Relaxed surfaces of MnH3AsO5 (P21)

Miller indices refer to the conventional cell with roughly a = 6.9 Å, b = 16.2 Å, c = 8.1 Å, beta = 95.9°. A slab's termination, or an adsorbate's site, needn't be the most stable one. Unless it was free, the lattice is the bulk crystal's, which may come from another functional.

A (001) slab (16 As, 48 H, 16 Mn and 80 O atoms), relaxed in r2SCAN+rVV10+U with the first 74 atoms held:
160
Lattice="6.8053 0 0 0 15.7113 0 0 0 29.907" pbc="T T F"
As 0.774 6.953 11.441
O 6.15 7.828 11.448
O 6.724 1.283 11.68
Mn 4.096 7.542 11.801
H 0.953 4.742 12.009
O 1.88 10.715 12.037
H 6.653 13.598 11.961
H 4.323 4.795 12.249
O 1.998 7.783 12.248
O 6.105 10.639 12.204
H 0.312 10.757 12.195
Mn 4.677 1.47 12.29
As 1.234 2.118 12.301
O 0.414 5.524 12.357
H 2.915 13.415 12.456
O 2.551 1.125 12.616
O 3.937 5.615 12.611
O 4.254 8.981 13.431
O 2.869 13.471 13.437
H 3.89 5.559 13.591
As 5.571 9.973 13.746
O 6.391 13.38 13.69
O 0.7 2.783 13.844
Mn 2.128 9.326 13.757
H 2.482 12.651 13.798
O 4.808 15.639 13.799
H 6.493 2.901 13.852
O 4.925 2.86 14.011
H 5.852 12.598 14.039
H 0.152 5.743 14.086
Mn 2.709 15.398 14.246
O 0.082 9.139 14.368
As 6.031 14.809 14.607
O 0.656 15.684 14.6
O 5.138 11.307 14.658
O 2.512 11.165 14.858
H 3.501 11.281 14.887
H 5.689 5.769 15.024
O 6.676 5.87 15.02
O 4.022 5.853 15.235
O 3.017 1.466 15.531
As 4.455 2.335 15.54
O 2.196 7.96 15.472
H 2.181 11.333 15.771
Mn 0.96 1.779 15.868
H 4.052 4.561 16.04
H 0.549 4.527 16.091
As 3.523 7.179 16.129
Mn 0.144 7.808 16.086
O 5.516 14.313 16.131
O 5.683 1.488 16.316
H 3.935 14.238 16.26
O 2.924 14.358 16.261
O 4.824 8.197 16.429
H 5.234 11.713 16.406
O 4.237 3.709 16.562
O 0.951 3.782 16.583
O 4.969 11.638 17.345
O 1.683 11.565 17.365
O 1.096 0.341 17.499
H 0.686 3.858 17.522
O 0.237 9.343 17.612
H 1.985 6.382 17.667
O 2.996 6.502 17.666
O 0.404 6.457 17.796
H 5.371 12.383 17.837
As 2.397 15.035 17.799
Mn 5.776 15.664 17.842
H 1.868 12.417 17.888
Mn 4.96 9.635 18.059
H 3.739 3.477 18.156
O 2.903 9.321 18.396
As 1.465 10.19 18.387
O 3.724 0.105 18.455
H 6.472 6.065 6.91
O 0.647 6.241 6.892
H 1.1 5.397 7.076
O 4.849 6.041 7.273
O 3.026 8.174 7.768
As 5.26 2.617 7.974
As 4.388 7.33 8.2
O 1.653 3.973 8.298
Mn 1.065 7.792 8.263
O 3.704 14.584 8.277
H 5.446 14.741 8.266
H 5.121 4.879 8.389
O 5.742 8.328 8.507
O 6.391 14.807 8.549
H 5.918 12.092 8.579
O 3.745 2.043 8.703
O 6.653 1.853 8.931
Mn 1.832 2.28 8.942
O 5.451 4.114 8.945
H 0.997 4.403 8.874
H 3.809 11.645 9.402
O 5.666 11.811 9.47
O 2.84 11.63 9.566
O 1.137 9.515 9.68
As 3.294 15.237 9.708
O 1.89 0.516 9.796
H 3.023 6.345 9.764
O 3.982 6.598 9.799
O 1.283 6.477 9.921
Mn 6.545 0.147 9.985
H 6.024 12.537 10.041
Mn 5.885 9.623 10.165
H 2.748 13.069 10.231
H 4.806 3.679 10.398
As 2.411 10.215 10.518
O 4.586 0.102 10.648
O 3.842 9.358 10.579
O 2.676 13.916 10.75
H 1.017 13.791 10.944
O 0.033 13.831 11.026
H 3.418 3.462 11.126
O 1.663 3.354 11.261
O 4.393 3.397 11.263
O 1.913 13.794 18.809
H 0.184 13.578 18.93
O 6.008 13.658 18.85
O 3.403 3.225 19.047
H 2.413 3.292 19.031
As 6.702 6.943 19.325
O 5.259 7.781 19.286
O 5.79 1.361 19.445
O 0.81 3.315 19.359
H 0.39 4.126 19.746
Mn 3.232 7.51 19.705
H 5.652 13.456 19.753
O 0.981 10.696 19.907
Mn 3.838 1.326 20.116
H 3.586 4.573 20.059
O 1.178 7.658 20.144
O 5.102 10.53 20.072
H 6.066 10.776 20.085
O 6.389 5.483 20.231
O 1.69 1.001 20.272
As 0.262 1.954 20.396
H 5.439 5.43 20.493
O 3.675 5.418 20.58
Mn 1.764 14.986 21.19
O 3.74 15.36 21.206
O 5.128 13.118 21.344
O 3.36 8.809 21.364
O 6.655 15.226 21.39
O 3.972 2.412 21.532
H 3.416 5.171 21.478
Mn 1.236 9.371 21.561
H 2.732 12.942 21.574
As 4.728 9.777 21.664
H 4.912 2.483 21.831
O 6.663 2.568 21.844
H 4.831 12.335 21.91
O 1.922 13.337 21.931
O 6.094 8.922 22.059
As 5.185 14.67 22.201
O 4.314 11.046 22.649
H 1.427 11.758 22.728
O 1.699 10.853 22.984
H 2.69 10.935 23.03

A (021) slab (16 As, 48 H, 16 Mn and 80 O atoms), relaxed in r2SCAN+rVV10+U with the first 64 atoms held:
160
Lattice="6.8053 0 0 -1.7705 22.2536 0 0 0 25.3523" pbc="T T F"
H 3.438 8.418 10.564
O 1.311 12.935 10.598
As 6.031 0.484 10.7
H 2.419 6.679 10.765
O 1.098 20.964 10.821
O 3.408 6.618 10.867
O 0.782 6.86 10.908
H 3.005 9.907 10.97
Mn -0.741 13.262 11.138
O 3.938 13.779 11.105
O -0.648 15.426 11.129
As 0.58 16.574 11.076
O 4.621 21.079 11.065
H -0.733 10.387 11.189
Mn 4.075 15.949 11.238
As 2.638 12.848 11.614
O 2.018 15.966 11.698
H 0.712 20.641 11.657
H 4.804 11.07 11.833
O 5.791 11.139 11.759
O 0.11 18.027 11.784
O 1.096 3.41 11.861
O 3.137 11.279 11.923
H 5.347 18.169 11.867
H 4.082 20.774 11.864
O 4.335 18.091 11.956
O 5.516 1.213 12.127
O 2.924 1.338 12.187
H 3.935 1.252 12.271
Mn 5.776 3.379 12.378
As 0.349 6.564 12.497
O 5.838 5.535 12.649
O 3.724 3.92 12.703
As 2.397 2.904 12.793
Mn 3.792 6.099 12.947
H 5.608 8.216 13.037
O -0.185 8.126 13.114
O 4.04 8.299 13.178
O 2.11 13.459 13.179
O 3.367 20.301 13.216
H 1.1 13.375 13.265
O -0.481 13.52 13.303
O 1.666 6.087 13.422
H 3.167 10.937 13.405
O 4.379 15.572 13.413
H 1.73 20.445 13.396
H -0.336 10.949 13.465
As 3.801 18.714 13.517
O 0.742 20.343 13.458
Mn 2.326 15.621 13.865
As -0.996 14.949 14.028
O 0.227 16.107 14.01
O 2.483 17.79 13.997
Mn 0.358 18.265 13.983
H 0.411 21.108 13.983
H 3.464 21.826 14.162
O 0.065 10.771 14.34
O 1.898 2.6 14.363
O 3.351 10.705 14.378
O 6.049 2.765 14.503
O 5.116 18.565 14.546
H 0.231 2.691 14.572
As 3.57 9.011 14.629
H 5.371 1.059 14.698
O 2.866 21.08 7.057
As 1.13 20.457 7.272
Mn 4.395 0.52 7.537
O 4.679 2.49 7.616
H -0.164 2.677 7.679
H 2.073 7.856 7.706
O 3.031 8.082 7.726
O 1.447 14.226 7.748
H 2.448 14.365 7.747
O 0.251 7.661 7.847
O 5.196 9.893 7.844
O 4.01 14.302 7.926
O 0.879 22.241 7.914
O 0.747 2.882 7.951
H 3.593 5.249 7.953
As 4.655 12.755 7.965
O 1.154 10.26 8.105
Mn 3.226 9.798 8.234
H 1.065 15.007 8.177
H 0.674 5.378 8.341
As -0.178 9.158 8.351
O 3.294 11.74 8.509
Mn 1.153 12.314 8.593
H 4.229 15.954 8.609
O 4.215 5.034 8.665
O 1.134 19.544 8.703
H -0.661 19.153 8.946
As 4.351 3.335 9.039
H 4.512 17.496 9.049
O 5.179 19.011 8.984
H 1.076 17.759 9.15
O 1.107 5.122 9.168
O -0.892 12.696 9.175
O 4.036 16.652 9.266
O 0.803 16.834 9.375
O 4.822 0.559 9.55
H 4.846 19.637 9.642
Mn 0.887 3.169 9.717
O 2.947 2.768 9.757
H 0.852 5.832 9.835
Mn 2.648 0.547 9.985
O 0.653 1.168 10.118
O 5.624 3.401 10.144
H 3.746 6.134 10.089
O -0.374 9.141 10.107
H 1.135 20.255 10.103
O 3.028 9.244 10.246
H 0.137 8.364 10.441
H 1.771 0.973 14.639
O 4.94 0.195 14.856
O 1.539 0.062 14.952
H -0.302 11.416 15.017
O 3.936 6.074 15.161
O 2.12 8.329 15.179
H 5.78 3.314 15.265
Mn 0.129 8.961 15.327
H 1.992 3.619 15.465
O -0.188 6.68 15.546
Mn 1.86 6.321 15.589
H 2.666 12.008 15.724
O 5.515 14.612 15.698
O 4.785 8.862 15.759
O 2.356 15.098 15.861
H -1.035 13.685 15.967
O 0.48 18.84 15.972
O 1.926 4.358 16.142
H 2.381 14.167 16.205
As 5.216 6.118 16.261
H 1.258 12.407 16.253
O 2.216 12.545 16.393
O -0.553 12.094 16.457
Mn 5.234 19.264 16.52
H 2.244 15.778 16.556
O 3.08 19.867 16.589
As 1.492 0.157 16.716
O 5.581 4.449 16.661
H 1.451 3.993 16.901
Mn 3.141 21.803 16.869
H 5.337 16.607 17.011
O -1.602 21.323 17.018
O 1.097 1.684 17.162
H 4.895 4.022 17.201
As 1.731 18.861 17.183
O 1.165 21.714 17.248
O 1.929 6.677 17.345
O 2.407 17.333 17.317
O 5.127 1.26 17.403
H 6.084 1.487 17.412
O 0.009 9.525 17.405
O 4.964 17.388 17.445
H 3.961 17.255 17.47
H 2.845 6.682 17.67
O 4.846 6.913 17.699
Mn 5.107 8.878 17.797
As -0.403 11.305 17.955
O 4.739 10.546 18.27

A (001) slab (24 As, 72 H, 24 Mn and 120 O atoms), relaxed in r2SCAN+rVV10+U with the first 98 atoms held:
240
Lattice="6.8053 0 0 0 15.7113 0 0 0 37.787" pbc="T T F"
O 4.925 2.86 14.011
H 5.852 12.598 14.039
H 0.152 5.743 14.086
Mn 2.709 15.398 14.246
O 0.082 9.139 14.368
As 6.031 14.809 14.607
O 0.656 15.684 14.6
O 5.138 11.307 14.658
O 2.512 11.165 14.858
H 3.501 11.281 14.887
H 5.689 5.769 15.024
O 6.676 5.87 15.02
O 4.022 5.853 15.235
O 3.017 1.466 15.531
As 4.455 2.335 15.54
O 2.196 7.96 15.472
H 2.181 11.333 15.771
Mn 0.96 1.779 15.868
H 4.052 4.561 16.04
H 0.549 4.527 16.091
As 3.523 7.179 16.129
Mn 0.144 7.808 16.086
O 5.516 14.313 16.131
O 5.683 1.488 16.316
H 3.935 14.238 16.26
O 2.924 14.358 16.261
O 4.824 8.197 16.429
H 5.234 11.713 16.406
O 4.237 3.709 16.562
O 0.951 3.782 16.583
O 4.969 11.638 17.345
O 1.683 11.565 17.365
O 1.096 0.341 17.499
H 0.686 3.858 17.522
O 0.237 9.343 17.612
H 1.985 6.382 17.667
O 2.996 6.502 17.666
O 0.404 6.457 17.796
H 5.371 12.383 17.837
As 2.397 15.035 17.799
Mn 5.776 15.664 17.842
H 1.868 12.417 17.888
Mn 4.96 9.635 18.059
H 3.739 3.477 18.156
O 2.903 9.321 18.396
As 1.465 10.19 18.387
O 3.724 0.105 18.455
O 1.898 13.708 18.692
H 0.231 13.624 18.904
O 6.049 13.725 18.907
H 2.419 3.425 19.04
O 3.408 3.309 19.069
O 0.782 3.451 19.27
As 6.694 6.953 19.321
O 5.264 7.828 19.328
O 5.838 1.283 19.56
Mn 3.211 7.542 19.681
H 5.768 13.598 19.841
H 0.068 4.742 19.889
O 0.995 10.715 19.917
H 3.438 4.795 20.129
O 1.112 7.783 20.128
O 5.22 10.639 20.084
H 6.232 10.757 20.075
Mn 3.792 1.47 20.17
As 0.349 2.118 20.181
O 6.334 5.524 20.237
H 2.03 13.415 20.336
O 1.666 1.125 20.496
O 3.051 5.615 20.491
O 3.369 8.981 21.311
O 1.983 13.471 21.317
H 3.005 5.559 21.471
Mn 1.243 9.326 21.637
As 4.686 9.973 21.626
O 5.506 13.38 21.57
O 6.62 2.783 21.724
H 5.608 2.901 21.732
H 1.597 12.651 21.678
O 3.922 15.639 21.679
O 4.04 2.86 21.891
H 4.967 12.598 21.919
H 6.072 5.743 21.966
Mn 1.824 15.398 22.126
O 6.002 9.139 22.247
O 4.252 11.307 22.538
As 5.146 14.809 22.487
O 6.576 15.684 22.48
O 1.627 11.165 22.738
H 2.616 11.281 22.767
H 4.804 5.769 22.904
O 5.791 5.87 22.9
O 3.137 5.853 23.115
O 2.131 1.466 23.411
As 3.57 2.335 23.42
O 1.311 7.96 23.352
Mn 0.075 1.779 23.748
H 1.296 11.333 23.651
H 6.498 6.054 6.894
O 0.673 6.23 6.877
H 1.117 5.382 7.06
O 4.873 6.013 7.27
O 3.062 8.151 7.765
As 5.098 2.486 7.997
O 1.414 3.836 8.216
As 4.421 7.305 8.199
Mn 1.097 7.781 8.248
H 5.072 4.801 8.326
O 3.575 14.584 8.278
H 5.322 14.663 8.264
O 5.775 8.299 8.509
O 6.26 14.674 8.574
H 0.617 4.188 8.654
H 5.941 12.185 8.651
O 3.585 2.013 8.773
O 5.368 4.029 8.897
O 6.461 1.734 9.003
Mn 1.656 2.208 8.985
H 3.84 11.648 9.385
O 2.864 11.599 9.506
O 5.666 11.813 9.502
O 1.163 9.498 9.669
As 3.161 15.192 9.728
O 1.751 0.453 9.842
H 3.045 6.346 9.768
O 4.012 6.573 9.798
O 1.325 6.481 9.912
Mn 6.413 0.017 10.015
Mn 5.912 9.623 10.149
H 5.956 12.515 10.136
H 2.642 13.002 10.198
H 4.742 3.663 10.382
As 2.441 10.21 10.494
O 3.87 9.344 10.572
O 4.436 0.038 10.696
O 2.525 13.842 10.725
H 3.34 3.394 11.039
H 0.893 13.768 11.01
O 1.545 3.14 11.088
O 6.712 13.855 11.086
O 4.304 3.398 11.243
As 0.815 6.956 11.429
O 6.203 7.852 11.466
O 6.634 1.042 11.771
Mn 4.139 7.523 11.787
H 0.895 4.725 11.869
O 1.914 10.76 11.995
H 6.508 13.736 12.044
As 1.166 1.973 12.229
H 4.232 4.777 12.246
O 2.023 7.798 12.247
O 6.123 10.651 12.195
H 0.327 10.77 12.186
Mn 4.586 1.479 12.288
O 0.465 5.494 12.317
H 2.798 13.437 12.414
O 3.91 5.626 12.623
O 2.515 1.081 12.652
O 4.262 8.984 13.429
O 2.845 13.47 13.39
H 3.862 5.57 13.603
O 0.678 2.775 13.713
Mn 2.135 9.329 13.745
As 5.576 9.977 13.739
O 6.399 13.378 13.698
H 6.472 2.893 13.771
H 2.467 12.65 13.759
O 4.796 15.633 13.818
H 3.158 4.575 23.901
H 6.48 4.535 23.953
As 2.644 7.184 24.013
Mn 6.072 7.813 23.981
O 4.622 14.32 24.008
O 4.803 1.495 24.18
H 3.029 14.231 24.23
O 3.949 8.199 24.297
H 4.342 11.673 24.253
O 2.021 14.342 24.267
O 3.337 3.718 24.427
O 0.055 3.795 24.474
O 4.086 11.617 25.196
O 0.179 0.356 25.319
H 6.533 3.889 25.384
O 0.859 11.639 25.36
O 6.203 9.385 25.463
H 1.112 6.393 25.563
O 2.13 6.499 25.556
O 6.367 6.431 25.697
H 4.518 12.359 25.675
As 1.505 15.143 25.744
Mn 4.917 15.646 25.731
H 2.749 3.402 25.892
Mn 4.099 9.641 25.949
H 1.098 12.403 25.939
O 2.84 0.35 26.224
O 2.04 9.294 26.274
As 0.62 10.189 26.298
O 5.117 13.629 26.724
O 2.466 3.238 26.829
H 1.475 3.311 26.879
H 6.088 13.593 26.874
O 1.073 13.992 26.881
O 4.419 7.785 27.146
As 5.859 6.941 27.221
O 4.931 1.389 27.294
O 6.725 3.353 27.276
Mn 2.394 7.496 27.601
H 4.719 13.433 27.615
H 6.318 4.162 27.681
H 2.73 4.592 27.773
O 0.132 10.669 27.823
Mn 2.963 1.444 27.938
O 0.338 7.664 28.024
O 4.27 10.522 27.959
H 5.239 10.75 27.969
O 0.824 1.032 28.104
O 5.529 5.514 28.168
As 6.192 1.96 28.274
H 4.559 5.43 28.344
O 2.824 5.389 28.367
Mn 0.929 14.993 28.974
O 2.923 15.457 29.003
H 2.601 5.033 29.24
O 4.111 13.16 29.163
O 5.803 15.185 29.161
O 3.096 2.561 29.337
O 2.531 8.807 29.254
Mn 0.413 9.359 29.48
H 1.986 13.035 29.471
As 3.907 9.767 29.556
H 4.012 2.546 29.702
O 5.784 2.506 29.748
H 3.978 12.366 29.767
O 1.138 13.385 29.792
O 5.267 8.892 29.931
As 4.32 14.73 30.003
O 3.527 11.035 30.55
H 0.65 11.801 30.545
O 0.896 10.896 30.836
H 1.886 10.958 30.902

A (100) slab (24 As, 72 H, 24 Mn and 120 O atoms), relaxed in r2SCAN+rVV10+U with the first 110 atoms held:
240
Lattice="7.9296 0 0 0 15.7113 0 0 0 36.4192" pbc="T T F"
H 4.625 3.294 13.846
H 2.487 4.378 13.921
O 2.188 7.751 13.903
H 4.393 9.329 13.938
O 7.24 14.586 13.937
O 5.421 2.003 13.966
H 0.492 3.061 14
O 1.543 4.546 14.148
Mn 0.912 0.313 14.275
O 0.09 2.24 14.344
H 7.04 2.297 14.28
As 4.477 0.677 14.362
H 5.709 12.286 14.523
O 2.891 1.353 14.714
O 2.155 14.246 14.725
O 5.015 6.39 14.932
O 4.279 9.209 14.942
H 1.461 4.43 15.134
As 2.692 8.532 15.294
O 7.08 10.096 15.313
Mn 6.258 8.169 15.381
H 0.13 10.152 15.376
O 5.627 12.402 15.508
H 2.777 1.473 15.719
O 7.859 6.73 15.72
O 1.749 9.859 15.691
H 6.678 10.916 15.656
H 4.683 12.234 15.735
H 2.545 11.15 15.81
O 4.982 15.607 15.754
Mn 6.679 14.241 16.013
O 3.043 12.002 16.052
As 2.003 13.377 16.155
O 0.234 0.072 16.311
O 0.431 12.852 16.451
O 2.845 7.515 16.62
O 1.05 4.404 16.735
O 3.739 4.073 16.868
Mn 4.45 6.077 16.938
H 2.777 3.998 17.026
As 0.096 5.738 17.064
O 2.472 1.398 17.275
H 4.183 3.329 17.322
H 1.353 9.943 17.324
H 0.355 3.114 17.376
O 6.433 5.073 17.422
O 5.677 7.883 17.382
O 2.637 14.224 17.462
As 0.9 0.903 17.617
Mn 4.143 0.048 17.725
H 6.131 2.113 17.94
O 7.878 2.332 17.872
H 0.099 12.81 17.992
O 5.844 14.428 17.978
O 5.172 1.986 18.115
O 1.239 9.842 18.304
H 6.311 4.954 18.427
O 0.567 6.573 18.441
H 0.279 9.969 18.479
O 6.461 10.187 18.547
Mn 2.267 7.903 18.694
As 5.51 8.758 18.802
O 0.733 0.028 19.037
O 3.773 6.368 18.957
H 6.055 10.969 19.043
O 7.907 12.928 18.997
H 5.058 2.087 19.096
O 3.938 9.254 19.144
H 2.227 11.184 19.097
H 3.634 11.854 19.393
As 6.314 13.594 19.356
Mn 1.96 13.932 19.481
O 2.671 11.929 19.552
O 5.36 12.26 19.684
O 3.565 15.37 19.799
O 5.979 4.996 19.968
O 6.176 7.928 20.108
As 4.407 5.521 20.264
O 3.367 4.147 20.367
Mn 7.661 6.385 20.407
H 3.865 3.294 20.609
O 4.661 2.003 20.728
H 1.727 4.378 20.684
O 1.429 7.751 20.665
H 3.633 9.329 20.7
O 6.48 14.586 20.699
H 7.662 3.061 20.763
O 0.783 4.546 20.911
Mn 0.152 0.313 21.038
H 6.28 2.297 21.043
As 3.718 0.677 21.125
O 7.26 2.24 21.106
H 4.949 12.286 21.285
O 2.131 1.353 21.477
O 1.395 14.246 21.487
O 4.255 6.39 21.695
O 3.519 9.209 21.705
H 0.701 4.43 21.897
Mn 5.498 8.169 22.144
As 1.933 8.532 22.057
O 6.32 10.096 22.076
H 7.3 10.152 22.139
O 4.867 12.402 22.271
H 5.918 10.916 22.419
H 2.017 1.473 22.481
O 7.1 6.73 22.482
O 0.989 9.859 22.454
H 3.923 12.234 22.498
O 4.222 15.607 22.516
H 1.785 11.15 22.573
O 2.982 7.546 6.99
H 5.299 8.498 7.011
O 5.308 8.555 7.979
O 3.654 13.877 8.037
H 5.309 13.691 8.149
As 3.499 8.204 8.366
H 1.417 9.96 8.435
O 0.409 10.123 8.396
O 6.198 13.342 8.493
H 0.303 11.045 8.666
O 2.859 9.693 8.846
O 0.476 6.817 8.947
Mn 7.248 8.447 8.89
H 5.87 12.618 9.054
H 3.663 10.998 9.322
As 3.09 13.24 9.44
Mn 7.845 14.328 9.386
O 1.035 0.214 9.542
O 1.412 12.861 9.583
O 4.3 4.229 9.833
H 3.303 4.288 9.809
O 3.643 7.299 9.798
O 4.009 11.795 9.813
O 1.699 4.442 9.876
H 4.518 3.357 10.196
As 0.787 5.776 10.213
Mn 5.216 6.042 10.288
H 2.237 9.87 10.467
H 1.154 3.167 10.642
O 7.112 5.103 10.64
O 6.352 7.925 10.631
O 3.326 1.398 10.671
O 3.504 14.184 10.788
As 1.734 0.948 10.878
Mn 4.86 0.067 11.053
H 7.002 2.038 11.157
O 0.802 2.386 11.186
H 0.897 12.783 11.235
O 6.646 14.476 11.158
O 6.042 1.874 11.305
O 2.019 9.78 11.427
H 1.059 9.932 11.542
H 7.057 4.92 11.63
O 1.265 6.593 11.624
O 7.174 10.205 11.72
Mn 2.998 7.838 11.885
As 6.226 8.788 12.07
O 4.535 6.364 12.228
H 6.791 11.009 12.206
O 0.73 12.93 12.211
O 1.481 0.009 12.271
H 5.889 2.063 12.26
H 2.987 11.193 12.335
O 4.651 9.251 12.402
H 4.355 11.878 12.636
As 7.068 13.634 12.565
Mn 2.712 13.936 12.727
O 3.404 11.901 12.861
O 6.107 12.3 12.861
O 4.353 15.329 13.07
O 6.746 4.992 13.222
O 6.939 7.959 13.342
As 5.176 5.503 13.525
O 4.124 4.147 13.62
Mn 0.501 6.38 13.619
O 2.286 12.002 22.799
Mn 5.909 14.236 22.8
As 1.234 13.358 22.894
O 7.401 0.103 23.077
O 7.593 12.848 23.197
O 2.057 7.474 23.349
O 3.006 4.045 23.558
O 0.303 4.444 23.558
Mn 3.698 6.08 23.692
H 2.055 4.023 23.784
As 7.272 5.778 23.854
O 1.759 1.395 24.017
H 3.423 3.337 24.084
O 4.929 7.865 24.148
H 7.549 3.153 24.213
O 5.68 5.074 24.208
H 0.521 9.919 24.159
O 1.875 14.22 24.191
As 0.184 0.932 24.349
Mn 3.412 15.693 24.535
O 7.166 2.349 24.699
H 7.282 12.776 24.789
O 5.145 14.448 24.796
H 5.351 2.077 24.877
O 4.391 1.924 24.992
O 0.368 9.729 25.114
H 5.513 4.928 25.184
O 5.608 10.241 25.233
O 7.694 6.621 25.262
H 7.338 9.893 25.262
Mn 1.551 7.923 25.366
As 4.676 8.804 25.541
O 2.907 6.328 25.631
O 3.084 9.254 25.748
O 0.058 0.069 25.788
H 5.256 11.023 25.777
O 7.227 12.958 25.779
H 4.173 2.014 25.952
Mn 1.194 13.898 26.131
H 1.893 11.213 26.223
As 5.623 13.631 26.207
O 4.712 12.297 26.543
O 2.401 3.94 26.606
O 2.11 12.084 26.586
H 3.107 12.144 26.61
O 2.767 15.154 26.622
O 4.998 5.006 26.836
O 5.375 8.07 26.877
As 3.32 5.385 26.979
Mn 6.495 6.473 27.033
H 2.747 3.142 27.097
H 0.54 4.762 27.366
Mn 7.091 0.592 27.529
O 5.934 14.673 27.472
O 3.551 1.838 27.573
H 6.107 3.189 27.753
O 0.212 5.487 27.926
H 4.994 2.105 27.984
O 6.001 2.267 28.023
As 2.911 0.349 28.053
H 1.102 5.836 28.271
O 1.102 0.7 28.441
O 2.756 6.021 28.382
H 1.111 0.643 29.408
O 3.428 15.402 29.429
